Relaxed structures: I4/mmm Cs2HgO2(001) on F-43m InAs(110)

4 cells of Cs2HgO2(001) on 3 of InAs(110), with [010] along [1-10]; the film is strained by +4.8% and −1.2% in the plane and −1.2% along its normal. The learned potential PET-MAD placed the film on the substrate, for up to three pairs of terminations. DFT then relaxed up to 6 Å on each side of the interface, with the rest of the substrate held and the rest of the film rigid, and the same atoms of each slab alone.

The interface (33 As, 24 Cs, 12 Hg, 33 In and 24 O atoms), relaxed in r2SCAN+rVV10:
126
Lattice="4.3047 0 0 0 18.2631 0 0 0 60.48" pbc="T T F"
As 2.158 1.722 7.84
As 2.158 7.81 7.84
As 2.158 13.897 7.84
In 0.003 0.433 8.572
In 0.003 6.521 8.572
In 0.003 12.609 8.572
In 2.162 3.034 10.151
In 2.162 9.122 10.151
In 2.162 15.209 10.151
As 0.009 4.554 10.274
As 0.009 10.642 10.274
As 0.009 16.73 10.274
In 0.003 0.021 12.426
As 2.156 1.553 12.367
In 0.003 6.109 12.426
As 2.156 7.641 12.367
In 0.003 12.196 12.426
As 2.156 13.728 12.367
In 2.152 3.044 14.543
As 0 4.566 14.543
In 2.152 9.132 14.543
As 0 10.653 14.543
In 2.152 15.219 14.543
As 0 16.741 14.543
In 0 0 16.695
As 2.152 1.522 16.695
In 0 6.088 16.695
As 2.152 7.61 16.695
In 0 12.175 16.695
As 2.152 13.697 16.695
In 2.152 3.044 18.848
As 0 4.566 18.848
In 2.152 9.132 18.848
As 0 10.653 18.848
In 2.152 15.219 18.848
As 0 16.741 18.848
In 0 0 21
As 2.152 1.522 21
In 0 6.088 21
As 2.152 7.61 21
In 0 12.175 21
As 2.152 13.697 21
In 2.152 3.044 23.153
As 0 4.566 23.153
In 2.152 9.132 23.153
As 0 10.653 23.153
In 2.152 15.219 23.153
As 0 16.741 23.153
In 4.302 0.011 25.286
As 2.15 1.549 25.335
In 4.302 6.106 25.279
As 2.15 7.64 25.334
In 4.302 12.197 25.275
As 2.149 13.727 25.338
As 4.3 4.574 27.445
As 4.299 10.656 27.436
As 4.3 16.716 27.443
In 2.147 3.041 27.541
In 2.147 9.127 27.542
In 2.147 15.184 27.568
In 4.298 0.416 29.153
In 4.297 6.543 29.154
In 4.297 12.607 29.162
As 2.145 1.716 29.834
As 2.145 7.846 29.867
As 2.145 13.883 29.895
Cs 2.163 11.182 33.232
Cs 2.158 15.743 33.316
Cs 2.167 6.695 33.432
Cs 2.164 2.12 33.481
O 0.028 4.438 33.842
O 0.025 8.994 33.83
O 0.021 13.446 33.789
O 0.025 18.034 33.801
Hg 0.002 13.464 35.749
Hg 0.004 4.401 35.799
Hg 0.004 8.966 35.788
Hg 0.003 18.04 35.761
O 4.29 13.491 37.718
O 4.289 18.056 37.729
O 4.287 4.36 37.764
O 4.289 8.928 37.754
Cs 2.145 2.08 38.104
Cs 2.145 6.646 38.104
Cs 2.145 11.212 38.104
Cs 2.145 15.777 38.104
Cs 4.297 4.363 40.587
Cs 4.297 8.929 40.587
Cs 4.297 13.494 40.587
Cs 4.297 18.06 40.587
O 2.145 2.08 40.964
O 2.145 6.645 40.964
O 2.145 11.211 40.964
O 2.145 15.777 40.964
Hg 2.145 2.08 42.946
Hg 2.145 6.645 42.946
Hg 2.145 11.211 42.946
Hg 2.145 15.777 42.946
O 2.145 2.079 44.929
O 2.145 6.645 44.929
O 2.145 11.211 44.929
O 2.145 15.777 44.929
Cs 4.298 4.363 45.306
Cs 4.298 8.929 45.306
Cs 4.298 13.494 45.306
Cs 4.298 18.06 45.306
Cs 2.145 2.08 47.789
Cs 2.145 6.646 47.789
Cs 2.145 11.212 47.789
Cs 2.145 15.777 47.789
O 4.298 4.362 48.166
O 4.298 8.928 48.166
O 4.298 13.494 48.166
O 4.298 18.06 48.166
Hg 4.301 4.368 50.133
Hg 4.301 8.934 50.133
Hg 4.301 13.5 50.133
Hg 4.301 18.066 50.133
O 0.002 4.374 52.097
O 0.002 8.94 52.097
O 0.002 13.505 52.097
O 0.002 18.071 52.097
Cs 2.151 2.087 52.598
Cs 2.151 6.653 52.598
Cs 2.151 11.218 52.598
Cs 2.151 15.784 52.598

The strained slab of I4/mmm Cs2HgO2(001) alone (24 Cs, 12 Hg and 24 O atoms), relaxed in r2SCAN+rVV10:
60
Lattice="4.3047 0 0 0 18.2631 0 0 0 33.6" pbc="T T F"
Cs 2.157 2.085 7.227
Cs 2.153 6.651 7.228
Cs 2.149 11.217 7.228
Cs 2.151 15.783 7.228
O 0.002 4.378 7.654
O 0.01 8.944 7.654
O 0.007 13.51 7.654
O 0.004 18.076 7.654
Hg 4.3 4.366 9.619
Hg 4.301 8.932 9.619
Hg 4.3 13.498 9.618
Hg 4.301 18.064 9.619
O 4.293 4.356 11.585
O 4.289 8.922 11.585
O 4.29 13.488 11.585
O 4.293 18.054 11.585
Cs 2.144 2.074 11.969
Cs 2.144 6.64 11.969
Cs 2.144 11.206 11.969
Cs 2.144 15.772 11.969
Cs 4.296 4.357 14.452
Cs 4.296 8.923 14.452
Cs 4.296 13.489 14.452
Cs 4.296 18.055 14.452
O 2.144 2.074 14.829
O 2.144 6.64 14.829
O 2.144 11.206 14.829
O 2.144 15.771 14.829
Hg 2.144 2.074 16.811
Hg 2.144 6.64 16.811
Hg 2.144 11.206 16.811
Hg 2.144 15.771 16.811
O 2.144 2.074 18.794
O 2.144 6.64 18.794
O 2.144 11.205 18.794
O 2.144 15.771 18.794
Cs 4.296 4.357 19.171
Cs 4.296 8.923 19.171
Cs 4.296 13.489 19.171
Cs 4.296 18.055 19.171
Cs 2.144 2.075 21.654
Cs 2.144 6.64 21.654
Cs 2.144 11.206 21.654
Cs 2.144 15.772 21.654
O 4.296 4.357 22.031
O 4.296 8.923 22.031
O 4.296 13.488 22.031
O 4.296 18.054 22.031
Hg 4.3 4.362 23.998
Hg 4.3 8.928 23.998
Hg 4.3 13.494 23.998
Hg 4.3 18.06 23.998
O 0.001 4.368 25.962
O 0.001 8.934 25.962
O 0.001 13.5 25.962
O 0.001 18.066 25.962
Cs 2.149 2.081 26.463
Cs 2.149 6.647 26.463
Cs 2.149 11.213 26.463
Cs 2.149 15.779 26.463
